Relaxed structures: amorphous SiO2/HfO2 with an oxide layer of 75% Nd and 25% Ta

Each slab has the added oxide between SiO2 below and HfO2 above. Learned potentials melted, quenched and relaxed it. DFT then relaxed only its middle, for up to 12 steps.

A slab (Hf24Nd6O110Si24Ta2), relaxed in r2SCAN:
166
Lattice="10.5 0 0 0 10.5 0 0 0 30" pbc="T T F"
O 8.124 0.929 5.47
O 7.974 6.078 5.614
O 0.269 1.223 5.742
O 9.106 3.44 5.67
O 7.489 8.835 5.687
O 5.513 0.102 5.783
Si 9.298 1.867 6.108
Si 7.098 10.354 6.132
O 2.879 0.58 6.282
O 4.642 2.486 6.375
Si 8.251 4.642 6.392
O 5.643 7.14 6.407
Si 7.268 7.373 6.367
O 1.047 9.253 6.546
O 6.774 4.021 6.592
O 4.247 4.987 6.629
Si 1.318 0.357 6.662
Si 4.408 0.924 6.666
O 2.831 7.26 6.726
Si 4.265 6.544 7.049
Si 5.257 3.793 7.061
Si 1.547 7.996 7.453
O 7.22 0.104 7.743
O 9.171 1.807 7.728
O 0.276 7.023 7.735
O 9.016 5.047 7.782
O 8.074 7.434 7.801
O 1.049 0.831 8.199
O 4.71 0.629 8.256
Si 9.333 6.546 8.355
O 5.75 8.758 8.56
O 5.366 3.629 8.674
O 4.401 6.579 8.671
Si 6.03 10.327 8.797
Si 10.263 1.562 8.88
O 2.059 8.61 8.86
O 2.837 3.448 9.233
O 0.249 2.975 9.5
Si 5.186 7.619 9.622
Si 4.354 3.405 9.929
O 9.506 6.842 9.932
O 9.64 0.681 10.106
O 6.487 0.317 10.263
Si 1.577 3.482 10.257
Si 2.453 8.735 10.372
O 4.509 1.915 10.668
O 6.192 7.046 10.678
O 3.917 8.105 10.663
O 2.599 10.308 10.735
O 4.453 4.515 11.043
O 1.309 4.905 10.963
O 1.198 8.091 11.125
Si 10.132 7.625 11.199
Si 5.785 1.239 11.422
O 1.856 2.378 11.487
O 9.29 8.979 11.54
Si 9.572 0.071 11.595
Si 2.022 0.805 11.805
O 6.608 2.557 11.937
O 0.525 0.358 12.309
Nd 4.908 6.197 12.353
O 10.223 6.565 12.409
Si 0.908 5.431 12.473
O 8.561 0.799 12.625
O 5.647 0.182 12.676
O 2.248 6.138 13.109
O 2.763 0.78 13.263
Si 6.134 3.325 13.312
O 0.307 4.236 13.313
O 6.475 4.888 13.547
O 4.608 2.998 13.663
O 6.08 7.728 13.844
O 2.71 8.684 13.799
Nd 1.019 2.375 14.112
Si 8.219 1.232 14.154
Hf 5.971 9.548 14.28
O 7.038 2.367 14.454
Si 2.823 10.135 14.462
O 9.474 1.873 14.931
Ta 2.454 7.061 14.895
O 7.676 10.387 14.943
O 4.057 6.332 15.144
O 4.302 10.308 15.134
O 1.728 0.124 15.521
O 1.042 5.905 15.492
Nd 4.505 2.252 15.716
O 2.37 3.139 15.7
Nd 6.45 6.122 15.681
O 8.595 5.199 15.871
O 9.384 7.858 16.062
O 2.165 8.223 16.408
O 5.621 4.059 16.464
Ta 9.999 6.2 16.497
O 6.109 8.691 16.544
Nd 8.431 3.068 16.876
Nd 8.4 9.586 17.3
O 0.06 4.274 17.504
Hf 1.69 9.881 17.502
O 9.274 1.125 17.614
Hf 1.997 3.537 17.586
O 1.388 1.462 17.902
O 3.496 0.039 18.019
O 3.799 2.667 17.966
O 6.559 0.405 18.052
O 6.567 5.869 18.061
O 3.216 5.246 18.223
Hf 5.182 9.524 18.168
O 10.229 6.515 18.412
O 6.871 3.058 18.507
Hf 5.205 4.219 18.527
O 10.457 9.57 18.573
O 1.99 8.207 19.167
O 5.044 7.927 19.31
O 8.342 8.181 19.347
Hf 10.289 1.286 19.423
O 9.248 3.001 19.448
Hf 10.319 4.604 19.589
Hf 3.243 1.592 19.671
O 1.481 3.211 19.652
Hf 3.252 6.688 19.655
Hf 6.928 6.83 19.704
Hf 6.67 1.57 19.751
Hf 10.495 7.905 19.778
O 4.992 0.272 20.106
O 4.952 2.814 20.083
O 1.598 0.427 20.237
O 8.478 0.51 20.212
O 5.047 5.581 20.193
O 8.568 5.575 20.234
O 1.397 5.9 20.257
O 3.278 1.636 21.824
O 6.778 1.636 21.826
O 10.278 1.629 21.827
O 3.279 6.888 21.829
O 6.778 6.889 21.831
O 10.282 6.879 21.831
O 3.279 4.361 22.024
O 6.782 4.363 22.019
O 10.28 4.353 22.021
O 3.28 9.61 22.026
O 6.778 9.61 22.024
O 10.279 9.603 22.012
Hf 1.528 0.223 22.305
Hf 5.028 0.227 22.311
Hf 8.53 0.226 22.307
Hf 1.529 5.475 22.314
Hf 5.03 5.479 22.309
Hf 8.533 5.477 22.313
Hf 3.278 2.888 23.41
Hf 6.779 2.892 23.408
Hf 10.278 2.886 23.412
Hf 3.278 8.139 23.415
Hf 6.778 8.142 23.416
Hf 10.279 8.141 23.41
O 1.528 1.593 23.777
O 5.026 1.598 23.781
O 8.528 1.596 23.779
O 1.527 4.035 23.842
O 5.031 4.039 23.834
O 8.529 4.038 23.839
O 1.532 6.846 23.785
O 5.027 6.848 23.783
O 8.529 6.848 23.784
O 1.524 9.288 23.837
O 5.029 9.29 23.843
O 8.533 9.29 23.835

A slab (Hf24Nd6O110Si24Ta2), relaxed in r2SCAN:
166
Lattice="10.5 0 0 0 10.5 0 0 0 29" pbc="T T F"
O 7.371 4.934 5.047
O 4.651 5.591 5.019
O 6.246 7.569 5.233
O 1.428 1.684 5.294
O 9.384 2.866 5.288
O 2.756 3.813 5.255
Si 6.162 5.963 5.536
O 9.777 0.232 5.558
O 4.251 1.66 5.721
Si 3.29 5.213 5.837
O 2.093 6.323 5.85
Si 10.389 1.69 5.862
Si 2.782 2.344 5.943
O 6.855 2.518 5.898
Si 8.045 3.649 5.875
O 6.211 10.37 5.859
O 8.3 8.687 6.007
O 0.492 8.458 6.197
Si 6.706 8.83 6.179
Si 5.757 1.38 6.334
Si 9.676 9.382 6.442
Si 1.117 7.121 6.888
O 6.214 5.723 7.141
O 8.59 4.231 7.315
O 3.717 4.89 7.367
O 10.267 6.33 7.374
O 10.495 1.789 7.494
O 2.528 2.356 7.561
O 6.161 8.542 7.676
O 5.701 1.542 7.947
O 9.468 9.701 8.013
Si 9.78 4.975 8.14
O 0.676 4.146 8.179
Si 5.046 5.304 8.173
O 2.06 7.514 8.159
Si 1.121 2.605 8.335
O 5.421 3.998 9.021
O 5.193 6.545 9.218
Si 6.179 7.916 9.161
Si 5.937 2.451 9.288
O 7.784 7.908 9.474
Si 9.177 8.89 9.453
O 9.217 5.25 9.625
Si 1.519 7.375 9.707
O 0.001 7.97 9.764
O 1.314 2.264 9.893
O 7.348 2.255 9.94
O 1.724 5.874 10.169
O 5.296 8.774 10.235
O 4.771 2.216 10.459
O 2.533 8.316 10.575
O 8.958 9.957 10.595
Nd 3.32 4.467 10.811
O 3.54 0.07 11.042
Si 3.916 8.958 11.065
Si 9.284 4.892 11.189
O 9.862 3.342 11.332
Si 0.821 2.548 11.463
Si 4.665 1.116 11.643
Nd 8.354 1.223 11.707
O 7.799 4.82 11.871
O 6.043 0.426 12.099
O 1.893 3.489 12.133
O 10.089 5.99 12.082
O 0.513 1.157 12.204
O 4.397 5.486 12.383
O 4.041 8.766 12.663
O 3.881 1.688 12.934
Nd 2.192 10.388 13.306
Si 7.671 4.492 13.475
O 7.854 2.877 13.6
Si 9.855 6.464 13.635
O 9.067 7.92 13.646
Si 4.702 5.313 13.937
Nd 5.75 9.508 14.039
O 8.222 10.465 14.009
O 6.275 4.931 14.116
O 8.842 5.329 14.244
O 0.707 6.606 14.476
O 3.79 4.09 14.627
Si 8.964 9.167 14.701
O 4.288 6.594 14.843
O 6.064 1.277 14.88
Hf 4.17 1.995 15.005
O 3.895 10.362 14.96
O 2.084 1.595 15.054
O 9.787 1.842 15.128
Ta 7.847 1.81 15.341
O 10.416 9.455 15.361
Nd 2.366 5.808 15.712
O 7.735 8.733 15.787
Ta 0.746 2.074 16.229
O 7.631 3.423 16.273
O 0.575 3.926 16.403
O 4.547 2.676 16.82
O 7.999 0.733 16.924
Nd 0.722 9.147 17.534
O 2.748 7.705 17.574
Hf 7.441 9.441 17.634
O 0.033 0.908 17.654
O 5.635 0.021 17.915
O 2.023 2.555 17.882
O 5.784 5.288 17.928
Hf 7.687 4.319 18.007
O 9.49 5.517 18.016
O 2.59 10.39 17.98
O 2.489 5.065 18.073
O 6.036 8.056 18.227
Hf 4.287 3.827 18.317
Hf 4.133 9.156 18.343
Hf 0.569 3.995 18.527
O 8.948 8.465 18.529
O 9.135 3.06 18.686
O 6.391 3.035 18.937
Hf 2.45 6.614 19.438
O 0.799 7.741 19.397
Hf 2.3 1.261 19.473
Hf 5.793 1.25 19.522
Hf 9.593 1.266 19.496
Hf 5.747 6.538 19.516
Hf 9.534 6.791 19.53
O 4.022 2.415 19.689
O 7.688 0.308 19.826
O 4.066 7.792 19.832
O 7.637 5.709 19.885
O 0.692 2.543 19.959
O 4.187 5.264 20.012
O 0.675 5.351 20.031
O 4.145 10.437 20.021
O 0.633 10.483 20.006
O 5.902 1.239 21.649
O 9.411 1.242 21.647
O 9.408 6.493 21.649
O 2.407 1.241 21.655
O 2.408 6.489 21.651
O 5.905 6.49 21.651
O 2.405 3.967 21.845
O 5.902 3.968 21.84
O 9.404 3.97 21.842
O 2.408 9.216 21.843
O 5.904 9.218 21.847
O 9.407 9.222 21.843
Hf 0.654 5.087 22.134
Hf 4.154 5.088 22.136
Hf 7.654 5.087 22.134
Hf 0.658 10.338 22.136
Hf 4.155 10.337 22.14
Hf 7.655 10.336 22.134
Hf 2.405 2.503 23.236
Hf 5.903 2.502 23.23
Hf 9.405 2.501 23.229
Hf 2.405 7.752 23.234
Hf 5.905 7.751 23.235
Hf 9.406 7.754 23.231
O 0.655 1.213 23.606
O 4.156 1.213 23.609
O 7.656 1.212 23.6
O 0.656 6.464 23.603
O 4.155 6.462 23.606
O 7.657 6.463 23.603
O 0.653 3.654 23.66
O 4.155 3.655 23.662
O 7.652 3.652 23.656
O 0.656 8.905 23.661
O 4.154 8.904 23.667
O 7.655 8.903 23.66

A slab (Hf24Nd6O110Si24Ta2), relaxed in r2SCAN:
166
Lattice="10.5 0 0 0 10.5 0 0 0 30" pbc="T T F"
O 0.847 8.879 5.365
O 0.932 1.259 5.581
O 0.265 6.257 5.692
O 2.784 7.264 5.707
Si 1.23 7.497 6.135
Si 0.783 10.255 6.216
O 1.045 3.868 6.286
O 5.348 8.243 6.317
O 8.918 4.305 6.354
O 4.71 5.647 6.445
Si 10.377 4.962 6.599
Si 4.135 7.156 6.564
Si 1.398 2.364 6.71
O 9.794 10.191 6.812
O 8.168 1.87 6.936
O 2.973 2.084 7.011
O 4.761 0.127 7.101
O 6.418 3.913 7.132
O 2.071 10.156 7.234
Si 7.937 3.423 7.309
O 7.31 9.97 7.317
Si 5.804 9.42 7.385
Si 8.584 0.428 7.559
Si 3.33 0.616 7.641
Si 5.347 4.935 7.761
O 1.03 7.616 7.765
O 0.608 2.029 8.091
O 3.703 7.353 8.123
O 10.328 5.417 8.161
O 4.253 4.157 8.67
O 5.888 6.121 8.783
O 8.192 3.64 8.882
Si 0.256 6.779 8.93
O 5.713 8.797 8.889
O 9.165 0.664 9.081
O 3.46 0.611 9.248
Si 4.938 7.411 9.18
Si 10.439 1.596 9.486
O 9.533 7.56 9.642
Si 3.914 3.939 10.244
O 1.157 6.366 10.195
O 1.025 0.733 10.32
O 2.812 2.769 10.438
O 10.12 2.902 10.386
Si 8.746 3.769 10.375
Si 2.627 1.162 10.511
O 4.632 7.41 10.724
O 8.861 5.303 10.766
O 3.328 5.278 10.891
Si 8.684 6.914 10.914
O 7.284 7.624 10.95
O 5.335 3.614 10.956
O 6.018 1.034 11.515
O 7.836 2.988 11.481
Si 2.106 6.167 11.465
Si 6.265 2.579 11.761
O 2.902 0.477 11.904
O 2.518 7.715 11.957
Nd 7.241 9.588 12.099
Si 4.192 7.866 12.202
O 9.343 7.244 12.411
O 4.871 9.256 12.558
O 9.293 0.175 12.72
O 1.531 5.358 12.736
Nd 0.889 9.835 12.731
O 3.565 3.592 13.325
O 6.155 2.773 13.384
O 4.423 6.861 13.447
O 7.614 5.413 13.622
Nd 4.357 0.805 13.711
Si 8.463 6.749 13.773
Si 2.295 4.42 13.865
Nd 8.334 1.923 13.976
O 7.436 8.018 14.047
Nd 5.417 4.905 14.169
O 6.779 0.156 14.328
O 1.894 0.589 14.324
O 1.082 3.375 14.361
O 1.193 8.271 14.459
O 9.592 6.662 14.957
O 2.877 5.314 15.102
O 4.535 9.398 15.323
Si 0.023 7.872 15.52
Hf 6.429 9.045 15.505
Ta 1.462 1.987 15.577
Nd 3.162 7.535 15.556
O 3.49 1.909 15.702
O 9.486 9.082 15.817
O 8.272 2.975 15.909
O 10.379 1.105 16.084
O 5.734 6.996 16.301
O 5.442 4.4 16.555
O 0.946 7.499 16.837
O 7.149 10.079 17.125
O 1.694 3.111 17.159
Hf 4.122 2.883 17.266
Hf 9.153 10.413 17.26
Si 5.912 5.795 17.398
O 6.044 2.12 17.728
Hf 7.641 3.294 17.678
O 7.407 5.364 17.892
O 8.961 1.696 18.324
O 4.819 9.138 18.532
O 3.875 1.39 18.599
O 9.703 9.019 18.581
O 10.192 5.538 18.664
O 4.925 5.888 18.663
Hf 5.776 0.306 18.764
O 3.337 3.901 18.774
Hf 0.713 7.481 18.909
Hf 1.223 4.152 19.042
O 2.19 6.078 19.317
O 2.01 8.849 19.468
O 1.186 2.125 19.661
O 8.033 3.594 19.749
O 7.313 10.379 19.92
Hf 8.731 5.499 20.102
O 7.672 7.198 20.145
Hf 9.579 2.048 20.212
Ta 3.838 5.354 20.22
Hf 3.779 8.94 20.191
Hf 3.195 2.262 20.318
Hf 8.604 8.937 20.341
O 4.61 0.3 20.68
O 4.855 3.76 20.73
O 10.265 3.956 20.712
O 10.183 7.31 20.678
O 9.96 0.189 20.79
O 2.34 4.074 20.829
O 4.498 7.167 20.777
O 3.659 2.035 22.365
O 8.906 2.033 22.362
O 3.654 5.527 22.367
O 8.903 5.527 22.369
O 3.657 9.026 22.369
O 8.905 9.024 22.367
O 0.931 2.03 22.562
O 6.183 2.028 22.557
O 0.929 5.529 22.571
O 6.18 5.527 22.564
O 0.931 9.026 22.565
O 6.181 9.027 22.562
Hf 10.319 0.278 22.849
Hf 5.065 3.777 22.85
Hf 5.069 0.278 22.851
Hf 10.316 3.778 22.854
Hf 5.066 7.276 22.851
Hf 10.316 7.278 22.857
Hf 2.403 2.029 23.949
Hf 7.653 2.029 23.946
Hf 2.402 5.527 23.954
Hf 7.651 5.526 23.952
Hf 2.402 9.026 23.953
Hf 7.651 9.026 23.95
O 3.696 0.28 24.321
O 8.945 0.28 24.316
O 3.694 3.777 24.324
O 8.945 3.777 24.326
O 3.693 7.277 24.322
O 8.943 7.278 24.327
O 1.256 0.279 24.375
O 6.506 0.28 24.375
O 1.254 3.776 24.381
O 6.504 3.776 24.375
O 1.253 7.28 24.385
O 6.503 7.278 24.378
